Relaxed surfaces of RbNaIn2Te4 (P4/mcc)

Miller indices refer to the conventional cell with roughly a = 8.5 Å, c = 7.3 Å. A slab's termination, or an adsorbate's site, needn't be the most stable one. Unless it was free, the lattice is the bulk crystal's, which may come from another functional.

A (110) slab (8 In, 4 Na, 4 Rb and 16 Te atoms), relaxed in r2SCAN+rVV10 with the first 8 atoms held:
32
Lattice="7.2799 0 0 0 12.0817 0 0 0 27.9817" pbc="T T F"
Te 3.64 2.903 13.129
Te 0 9.178 13.129
Na 1.82 0 13.991
Na 5.46 0 13.991
Rb 1.82 6.041 13.991
Rb 5.46 6.041 13.991
Te 0 2.903 14.852
Te 3.64 9.178 14.852
Rb 5.46 0 8.091
Na 5.46 6.041 8.734
Te 3.84 3.162 8.782
Te 7.08 8.92 8.782
In 1.937 2.972 10.868
Te 0.093 5.103 10.931
Te 3.547 6.979 10.931
In 1.703 9.109 10.868
Te 0.097 0.837 11.018
Te 3.543 11.245 11.018
In 5.543 2.966 11.053
In 5.377 9.116 11.053
In 1.903 2.966 16.928
In 1.737 9.116 16.928
Te 3.737 0.837 16.964
Te 7.183 11.245 16.964
In 5.577 2.972 17.113
Te 3.733 5.103 17.05
Te 7.187 6.979 17.05
In 5.343 9.109 17.113
Te 0.2 3.162 19.199
Na 1.82 6.041 19.248
Te 3.44 8.92 19.199
Rb 1.82 0 19.89

A (211) slab (16 In, 8 Na, 8 Rb and 32 Te atoms), relaxed in r2SCAN+rVV10 with the first 32 atoms held:
64
Lattice="11.2241 0 0 1.7807 13.9926 0 0 0 27.7405" pbc="T T F"
Na 2.071 0.683 11.333
In 7.683 0.683 11.333
Rb 2.961 7.68 11.333
In 8.573 7.68 11.333
Te 8.492 10.501 11.476
Te 7.727 3.489 11.673
Te 3.933 11.212 12.024
Te 2.917 4.029 12.09
Te 10.853 6.342 12.333
Te 11.869 13.524 12.268
Te 5.278 0.072 12.685
Te 6.294 7.053 12.882
In 5.322 2.878 13.024
Na 10.934 2.878 13.024
In 6.212 9.874 13.024
Rb 11.824 9.874 13.024
In 2.961 5.072 14.716
Na 8.573 5.072 14.716
In 3.852 12.068 14.716
Rb 9.464 12.068 14.716
Te 1.989 0.897 14.859
Te 3.006 7.877 15.056
Te 8.655 1.608 15.407
Te 9.419 8.418 15.472
Te 5.366 3.92 15.651
Te 6.131 10.73 15.716
Te 11.78 4.461 16.068
Te 1.572 11.441 16.265
Rb 5.322 0.27 16.407
In 10.934 0.27 16.407
Na 6.212 7.266 16.407
In 11.824 7.266 16.407
Rb 7.927 3.075 7.727
Te 2.005 6.09 8.086
Te 2.962 13.368 8.302
Na 8.751 10.074 8.357
Te 8.637 6.832 8.621
Te 5.56 9.291 8.614
In 3.28 10.648 8.584
Te 4.523 1.932 8.702
In 2.315 3.407 8.689
Te 9.355 13.603 8.692
Te 11.929 9.779 9.235
Te 10.991 2.725 9.576
Rb 5.395 5.549 9.584
In 10.941 5.563 9.621
In 11.818 12.594 9.595
Na 6.301 12.53 9.754
Na 3.763 9.412 17.986
In 8.567 2.386 18.12
In 9.47 9.348 18.145
Rb 2.888 2.4 18.157
Te 8.516 5.225 18.165
Te 9.359 12.163 18.505
Te 3.76 6.017 19.039
Te 11.933 8.339 19.049
Te 10.87 1.118 19.12
In 5.968 4.542 19.051
Te 4.504 12.65 19.127
In 6.784 11.294 19.157
Te 7.102 8.574 19.439
Na 12.537 11.868 19.383
Te 6.278 1.859 19.654
Rb 11.58 4.874 20.013

A (100) slab (8 In, 4 Na, 4 Rb and 16 Te atoms), relaxed in r2SCAN+rVV10 with the first 14 atoms held:
32
Lattice="7.2799 0 0 0 8.5431 0 0 0 31.7676" pbc="T T F"
Rb 1.82 0 13.665
Rb 5.46 0 13.665
In 1.82 4.272 13.665
In 5.46 4.272 13.665
Te 0 2.828 15.275
Te 3.64 5.715 15.275
Te 3.64 1.609 16.493
Te 0 6.934 16.493
In 1.82 0 17.937
In 5.46 0 17.937
Na 1.82 4.272 17.937
Na 5.46 4.272 17.937
Te 0 1.609 19.381
Te 3.64 6.934 19.381
Te 3.64 1.678 7.861
Te 0 6.865 7.861
In 1.82 0 9.191
In 5.46 0 9.191
Na 1.82 4.272 9.722
Na 5.46 4.272 9.722
Te 0 1.602 10.7
Te 3.64 6.941 10.7
Te 3.64 2.794 12.091
Te 0 5.749 12.091
Te 3.64 2.809 20.653
Te 0 5.734 20.653
Rb 1.82 0 22.2
Rb 5.46 0 22.2
In 1.82 4.272 22.265
In 5.46 4.272 22.265
Te 0 2.811 23.826
Te 3.64 5.732 23.826

A (311) slab (20 In, 10 Na, 10 Rb and 40 Te atoms), relaxed in r2SCAN+rVV10 with the first 26 atoms held:
80
Lattice="11.2241 0 0 -2.9409 18.6897 0 0 0 29.1078" pbc="T T F"
Te 2.917 1.266 12.258
Te 6.294 4.383 12.489
Te 3.77 12.448 13.016
Te 7.147 15.565 13.247
In 5.322 0.303 13.386
Na 10.934 0.303 13.386
In 3.852 9.648 13.386
Rb 9.464 9.648 13.386
Te -0.789 13.246 13.426
Te 2.337 16.172 13.559
Te 3.006 5.587 14.478
Te 6.131 8.513 14.612
In 2.961 2.767 14.652
Na 8.573 2.767 14.652
In 1.491 12.112 14.652
Rb 7.103 12.112 14.652
Te 9.419 6.195 14.79
Te 1.572 9.311 15.022
Te -0.952 17.376 15.548
Te 5.366 1.803 15.78
In 0.6 5.231 15.918
Na 6.212 5.231 15.918
In -0.87 14.576 15.918
Rb 4.742 14.576 15.918
Te 5.714 18.175 15.959
Te 0.556 2.411 16.092
Te 2.018 2.568 8.009
Rb 5.038 18.182 8.109
Te 8.631 3.34 8.333
In 2.33 0.037 9.084
Te 1.586 17.244 9.295
Te -1.761 14.677 9.364
Rb 5.449 2.151 9.613
In -0.331 2.294 9.578
Te 4.64 14.953 9.701
Na 4.059 11.415 10.015
In -1.449 12.048 10.115
Te 8.067 18.188 10.052
Te 8.47 7.52 10.428
Te 0.843 10.745 10.424
In 8.549 4.745 10.789
In 7.107 14.152 10.798
Rb 2.987 4.72 10.876
Te 3.933 8.306 10.902
Te 7.212 11.317 10.949
Na 1.6 14.076 10.946
Te 7.743 0.613 11.938
Te -0.36 3.68 12.034
Rb 0.571 7.315 12.042
In 6.266 7.211 12.105
Na -0.783 16.481 12.085
In 4.729 16.483 12.096
Te 9.528 10.465 17.067
Te 1.41 13.466 17.118
Na 3.949 7.509 17.173
In 9.45 7.617 17.249
In 8.003 17.086 17.17
Rb 2.328 17.043 17.268
Te 4.75 10.952 17.373
Te 7.98 14.26 17.427
Te 8.527 3.563 18.022
Na 1.504 10.262 18.162
Te 0.709 6.777 18.303
Rb 2.872 0.786 18.54
In 8.561 0.754 18.48
In 7.159 10.045 18.585
Te 3.78 4.495 18.715
Te 7.12 7.247 18.738
In 5.989 3.057 19.037
Na -1.155 12.78 19.345
Te 4.545 15.216 19.671
Te 7.908 18.342 19.704
In 4.757 12.383 19.809
Rb 0.345 3.594 19.942
Te 6.281 0.521 20.103
Te -0.255 15.857 20.15
In 1.965 14.401 20.362
Na 7.71 15.145 20.509
Te 7.219 11.634 20.917
Te 2.282 11.755 21.063

A (212) slab (16 In, 8 Na, 8 Rb and 32 Te atoms), relaxed in r2SCAN+rVV10 with the first 24 atoms held:
64
Lattice="11.2241 0 0 4.7217 17.9621 0 0 0 26.4415" pbc="T T F"
Te 7.638 13.03 11.356
Te 11.016 5.175 11.834
In 2.071 6.844 11.903
Rb 7.683 6.844 11.903
In 4.432 15.826 11.903
Rb 10.044 15.826 11.903
Te 6.711 17.495 11.973
Te 10.088 9.64 12.451
Te 13.376 17.218 12.826
Te 5.278 9.429 13.1
In 5.322 1.927 13.221
Na 10.934 1.927 13.221
In 7.683 10.908 13.221
Na 13.295 10.908 13.221
Te 7.727 3.405 13.341
Te 4.35 13.579 13.615
Te 2.917 3.195 13.991
Rb 5.322 5.99 14.538
In 10.934 5.99 14.538
Te 11.016 13.302 14.469
Rb 7.683 14.971 14.538
In 13.295 14.971 14.538
Te 13.213 7.659 14.608
Te 10.088 17.766 15.086
Te 12.513 4.965 7.832
Te 9.017 15.247 8.109
Na 7.006 12.787 8.271
In 10.282 3.861 8.674
Te 7.696 4.878 8.721
Rb 10.199 7.757 8.808
Rb 12.397 16.69 8.84
Te 6.651 9.644 9.039
Te 4.49 14.929 9.203
In 6.986 16.131 9.547
In 4.566 8.18 9.797
Te 9.971 1.395 9.918
Na 2.583 3.231 10.057
Te 13.259 9.18 10.277
Te 5.204 1.281 10.483
Te 12.528 13.305 10.518
In 7.595 2.772 10.56
Na 4.385 11.803 10.736
Te 4.443 5.647 10.937
In 10.272 12.09 11.175
In 2.733 0.744 15.266
Te 8.561 7.188 15.504
Na 8.62 1.031 15.706
In 5.409 10.062 15.882
Te 5.198 17.491 15.924
Te 7.801 11.554 15.959
Te 10.97 3.654 16.164
Na 10.422 9.604 16.384
Te 3.034 11.44 16.523
In 8.439 4.655 16.644
In 10.741 14.665 16.895
Te 13.236 15.868 17.238
Te 6.354 3.19 17.402
Rb 2.805 5.077 17.634
Rb 5.329 14.107 17.602
Te 5.309 7.956 17.721
In 2.723 8.974 17.767
Na 5.999 0.047 18.17
Te 8.709 15.549 18.333
Te 11.716 7.869 18.609

A (201) slab (12 In, 6 Na, 6 Rb and 24 Te atoms), relaxed in r2SCAN+rVV10 with the first 16 atoms held:
48
Lattice="8.5431 0 0 0 16.8811 0 0 0 26.0443" pbc="T T F"
Te 2.828 2.77 11.634
Te 1.609 11.127 11.777
Rb 0 0.386 12.101
In 4.272 0.386 12.101
In 0 8.826 12.101
Na 4.272 8.826 12.101
Te 1.609 6.526 12.425
Te 2.828 14.883 12.568
Te 5.715 5.909 13.476
Te 6.934 14.266 13.619
Rb 0 3.525 13.943
In 4.272 3.525 13.943
In 0 11.966 13.943
Na 4.272 11.966 13.943
Te 6.934 9.665 14.267
Te 5.715 1.141 14.41
Te 2.876 13.252 7.936
Te 1.666 4.954 8.015
Rb 0.074 10.504 8.106
Te 1.465 0.2 8.497
Na 4.001 1.991 8.731
Te 2.972 8.44 8.779
In 0.476 2.617 8.863
In 3.782 10.926 9.113
Te 5.767 16.54 9.82
Te 6.897 8.034 9.958
Rb 0.06 14.142 10.149
In 0.058 5.827 10.162
In 4.247 14.216 10.212
Na 4.116 5.783 10.302
Te 6.926 3.511 10.457
Te 5.801 11.877 10.752
Te 2.742 8.915 15.292
Te 1.617 0.4 15.588
Na 4.427 15.009 15.742
In 4.296 6.576 15.833
Rb 8.483 6.65 15.896
In 8.485 14.965 15.882
Te 1.646 12.758 16.086
Te 2.776 4.252 16.224
In 4.761 9.866 16.931
In 8.067 1.294 17.181
Na 4.542 1.919 17.313
Te 5.571 12.352 17.265
Te 7.078 3.71 17.547
Rb 8.469 10.288 17.938
Te 6.877 15.837 18.029
Te 5.667 7.54 18.108

A (101) slab (8 In, 4 Na, 4 Rb and 16 Te atoms), relaxed in r2SCAN+rVV10 with the first 16 atoms held:
32
Lattice="8.5431 0 0 0 11.2241 0 0 0 25.1091" pbc="T T F"
Te 6.934 0.372 10.72
Te 2.828 5.858 10.828
In 0 2.651 11.169
Na 4.272 2.651 11.169
Rb 0 8.263 11.169
In 4.272 8.263 11.169
Te 2.828 10.668 11.511
Te 6.934 4.93 11.618
Te 1.609 2.732 13.491
Te 5.715 8.218 13.598
In 0 5.012 13.94
Na 4.272 5.012 13.94
Rb 0 10.624 13.94
In 4.272 10.624 13.94
Te 5.715 1.805 14.281
Te 1.609 7.291 14.389
Te 1.649 9.293 7.747
Te 5.72 3.366 7.883
Rb 0.095 5.772 7.895
Na 4.1 0.05 8.501
In 0.428 0.142 8.821
Te 5.782 8.233 8.769
Te 1.679 2.622 8.91
In 4.829 5.62 8.91
In 3.714 2.043 16.199
Te 6.864 5.041 16.199
In 8.115 7.521 16.288
Te 2.761 10.654 16.34
Na 4.443 7.613 16.608
Rb 8.448 1.89 17.214
Te 2.823 4.296 17.226
Te 6.894 9.594 17.362

A (111) slab (12 In, 6 Na, 6 Rb and 24 Te atoms), relaxed in r2SCAN+rVV10 with the first 18 atoms held:
48
Lattice="11.2241 0 0 4.7217 10.1826 0 0 0 30.0264" pbc="T T F"
Te 14.141 8.008 12.599
Te 5.366 4.449 12.779
Te 11.78 4.078 13.352
Rb 0.6 0.383 13.851
In 6.212 0.383 13.851
In 2.961 5.475 13.851
Na 8.573 5.475 13.851
Te 8.492 1.978 14.35
Te 10.853 7.952 14.923
Te 3.933 1.489 15.103
Te 6.294 7.464 15.676
Na 6.212 3.967 16.175
In 11.824 3.967 16.175
In 8.573 9.058 16.175
Rb 14.185 9.058 16.175
Te 3.006 5.364 16.675
Te 9.419 4.993 17.248
Te 11.869 1.434 17.428
Te 3.06 0.945 7.778
Rb 5.411 3.503 8.701
Te 5.127 7.133 8.693
In 7.017 9.096 9.229
Te 13.077 5.291 9.465
Na 13.598 8.531 9.478
In 11 3.687 9.801
Te 10.791 0.946 10.202
Te 8.467 4.537 10.521
Te 6.245 0.268 10.999
Rb 3.013 2.068 11.359
In 8.479 1.895 11.54
In 5.32 6.947 11.496
Na 11.135 6.999 11.675
Te 7.675 8.458 11.903
Te 7.11 0.984 18.123
Na 3.651 2.443 18.352
In 9.465 2.495 18.53
In 6.307 7.546 18.487
Rb 11.772 7.374 18.667
Te 8.541 9.174 19.027
Te 6.318 4.905 19.505
Te 3.994 8.496 19.824
In 3.785 5.755 20.225
Na 1.187 0.911 20.549
Te 12.933 4.151 20.562
In 7.769 0.346 20.797
Te 9.659 2.309 21.334
Rb 9.374 5.939 21.325
Te 11.725 8.497 22.248

A (112) slab (16 In, 8 Na, 8 Rb and 32 Te atoms), relaxed in r2SCAN+rVV10 with the first 24 atoms held:
64
Lattice="12.0817 0 0 0 14.1055 0 0 0 28.4916" pbc="T T F"
Te 9.178 1.2 12.242
Te 8.944 8.252 12.242
In 3.02 3.988 12.687
In 9.061 3.988 12.687
In 3.02 11.041 12.687
In 9.061 11.041 12.687
Te 3.137 6.776 13.132
Te 2.903 13.829 13.132
Na 0 1.401 14.246
Rb 6.041 1.401 14.246
Te 6.902 5.027 14.185
Rb 0 8.454 14.246
Na 6.041 8.454 14.246
Te 11.22 12.08 14.185
Te 11.22 4.827 14.306
Te 6.902 11.88 14.306
Te 2.903 3.078 15.36
Te 3.137 10.131 15.36
In 3.02 5.867 15.805
In 9.061 5.867 15.805
In 3.02 12.919 15.805
In 9.061 12.919 15.805
Te 9.178 1.602 16.249
Te 8.944 8.655 16.249
Rb 0.083 4.726 7.552
Te 11.244 8.461 7.757
Te 11.208 1.062 7.871
Na 12.065 11.7 8.152
Te 3.292 6.324 8.887
Te 2.802 13.291 8.905
In 9.747 2.235 9.72
In 9.773 9.292 9.787
Te 8.984 4.902 10.006
In 2.866 1.56 10.055
In 3.1 8.671 10.073
Te 9.293 12.024 10.054
Rb 6.022 13.415 10.694
Na 5.827 6.067 10.807
Te 5.081 2.937 11.041
Rb 0.066 6.508 10.989
Te 0.919 10.125 11.037
Na 0.066 13.613 10.973
Te 0.801 2.998 11.208
Te 5.226 9.954 11.287
Te 0.814 14.006 17.204
Te 5.24 6.857 17.284
Rb 5.975 3.347 17.503
Te 0.959 6.918 17.451
Na 5.975 10.347 17.519
Te 5.122 13.835 17.454
Na 0.214 3.788 17.684
Rb 0.019 10.545 17.797
In 2.941 1.184 18.419
In 3.175 8.294 18.436
Te 8.829 11.936 18.438
Te 9.138 4.952 18.486
In 8.349 0.563 18.705
In 8.375 7.62 18.772
Te 2.749 3.531 19.605
Te 3.239 10.669 19.586
Na 6.058 12.26 20.34
Te 6.915 8.792 20.621
Te 6.878 1.394 20.734
Rb 5.958 5.129 20.939

A (102) slab (16 In, 8 Na, 8 Rb and 32 Te atoms), relaxed in r2SCAN+rVV10 with the first 24 atoms held:
64
Lattice="8.5431 0 0 0 18.5723 0 0 0 29.2946" pbc="T T F"
Te 1.609 0.252 12.407
Te 6.934 9.538 12.407
Rb 0 3.567 12.973
In 4.272 3.567 12.973
Rb 0 12.853 12.973
In 4.272 12.853 12.973
Te 1.609 6.882 13.539
Te 6.934 16.168 13.539
Te 5.715 5.761 14.017
Te 2.828 15.047 14.017
In 0 8.923 14.647
Na 4.272 8.923 14.647
In 0 18.21 14.647
Na 4.272 18.21 14.647
Te 2.828 2.8 15.278
Te 5.715 12.086 15.278
Te 6.934 1.679 15.756
Te 1.609 10.965 15.756
Rb 0 4.994 16.322
In 4.272 4.994 16.322
Rb 0 14.28 16.322
In 4.272 14.28 16.322
Te 6.934 8.308 16.888
Te 1.609 17.595 16.888
In 0.708 16.244 7.706
Te 3.894 9.319 8.149
Te 2.785 18.558 8.131
Na 4.236 15.696 8.476
Te 1.456 7.733 8.868
Rb 8.341 2.081 9.115
Te 6.806 17.342 9.186
Rb 0.523 11.286 9.293
Te 7.412 5.678 9.656
Na 4.467 6.62 9.763
In 3.607 1.518 10.2
Te 1.791 14.754 10.29
In 4.673 10.693 10.362
Te 5.764 13.254 10.523
Te 2.759 4.136 10.647
In 0.019 16.698 11.244
In 0.027 7.48 11.335
Na 4.258 16.711 11.582
Te 5.742 1.343 11.979
Te 2.719 10.603 12.284
Te 5.824 16.53 17.011
Te 2.801 7.218 17.316
Na 4.285 10.421 17.713
In 8.516 1.08 17.96
In 8.524 10.435 18.05
Te 5.784 4.425 18.647
Te 2.779 13.879 18.771
In 3.87 16.44 18.932
Te 6.752 12.379 19.005
In 4.936 7.042 19.094
Na 4.076 1.94 19.532
Te 1.131 2.883 19.638
Rb 8.02 15.847 20.001
Te 1.737 9.791 20.108
Rb 0.202 6.479 20.179
Te 7.087 0.828 20.427
Na 4.307 11.437 20.819
Te 4.65 17.814 21.145
Te 5.758 8.575 21.163
In 7.835 10.889 21.589

A (102) slab (16 In, 8 Na, 8 Rb and 32 Te atoms), relaxed in r2SCAN+rVV10 with the first 32 atoms held:
64
Lattice="8.5431 0 0 0 18.5723 0 0 0 30.9689" pbc="T T F"
Te 2.828 4.334 12.342
Te 5.715 13.62 12.342
In 0 7.497 12.973
Na 4.272 7.497 12.973
In 0 16.783 12.973
Na 4.272 16.783 12.973
Te 5.715 1.373 13.604
Te 2.828 10.659 13.604
Te 1.609 0.252 14.081
Te 6.934 9.538 14.081
Rb 0 3.567 14.647
In 4.272 3.567 14.647
Rb 0 12.853 14.647
In 4.272 12.853 14.647
Te 1.609 6.882 15.213
Te 6.934 16.168 15.213
Te 5.715 5.761 15.691
Te 2.828 15.047 15.691
In 0 8.923 16.322
Na 4.272 8.923 16.322
In 0 18.21 16.322
Na 4.272 18.21 16.322
Te 2.828 2.8 16.952
Te 5.715 12.086 16.952
Te 6.934 1.679 17.43
Te 1.609 10.965 17.43
Rb 0 4.994 17.996
In 4.272 4.994 17.996
Rb 0 14.28 17.996
In 4.272 14.28 17.996
Te 6.934 8.308 18.562
Te 1.609 17.595 18.562
Rb 8.474 1.311 7.481
Te 1.634 4.4 8.174
Te 5.816 3.121 9.002
Te 3.165 0.301 9.359
Na 4.183 5.77 9.594
In 0.394 5.926 9.919
Te 5.731 9.239 10.015
In 1.412 16.972 10.158
Te 7.238 17.488 10.539
Te 1.706 8.196 10.845
Rb 0.082 11.419 10.814
Rb 0.149 2.203 11.148
In 4.459 2.277 11.192
In 4.853 11.036 11.725
Te 6.975 5.468 11.839
Te 1.842 14.871 11.908
Te 5.73 16.435 19.036
Te 2.679 7.037 19.199
In 8.138 10.667 19.334
Na 4.575 1.004 19.427
Na 4.509 10.91 19.745
In 8.389 0.913 19.817
Te 5.523 3.999 20.34
Te 2.74 13.536 20.251
In 2.898 4.796 20.808
Te 6.989 12.299 21.046
In 3.803 16.015 20.992
Te 1.068 2.957 21.59
Te 6.673 0.262 21.835
Rb 8.366 15.645 21.955
Na 3.92 1.615 22.638
Te 2.858 17.36 23.04

A (001) slab (8 In, 4 Na, 4 Rb and 16 Te atoms), relaxed in r2SCAN+rVV10 with the first 12 atoms held:
32
Lattice="8.5431 0 0 0 8.5431 0 0 0 30.4597" pbc="T T F"
Rb 0 0 13.41
In 4.272 0 13.41
In 0 4.272 13.41
Na 4.272 4.272 13.41
Te 2.828 1.609 15.23
Te 6.934 2.828 15.23
Te 1.609 5.715 15.23
Te 5.715 6.934 15.23
Rb 0 0 17.05
In 4.272 0 17.05
In 0 4.272 17.05
Na 4.272 4.272 17.05
Te 5.03 6.746 7.526
Te 7.705 2.435 7.587
Na 5.056 3.787 8.271
Rb 0.134 7.415 8.387
In 4.846 7.497 10.048
In 8.026 3.141 10.107
Te 5.705 1.333 11.319
Te 6.965 5.485 11.379
Te 1.655 2.719 11.738
Te 2.778 6.82 11.757
Te 5.765 1.723 18.703
Te 6.888 5.824 18.722
Te 1.578 3.059 19.081
Te 2.838 7.21 19.141
In 3.697 1.046 20.412
In 0.517 5.403 20.352
Rb 8.409 1.128 22.073
Na 3.487 4.756 22.188
Te 3.513 1.797 22.934
Te 0.838 6.108 22.873
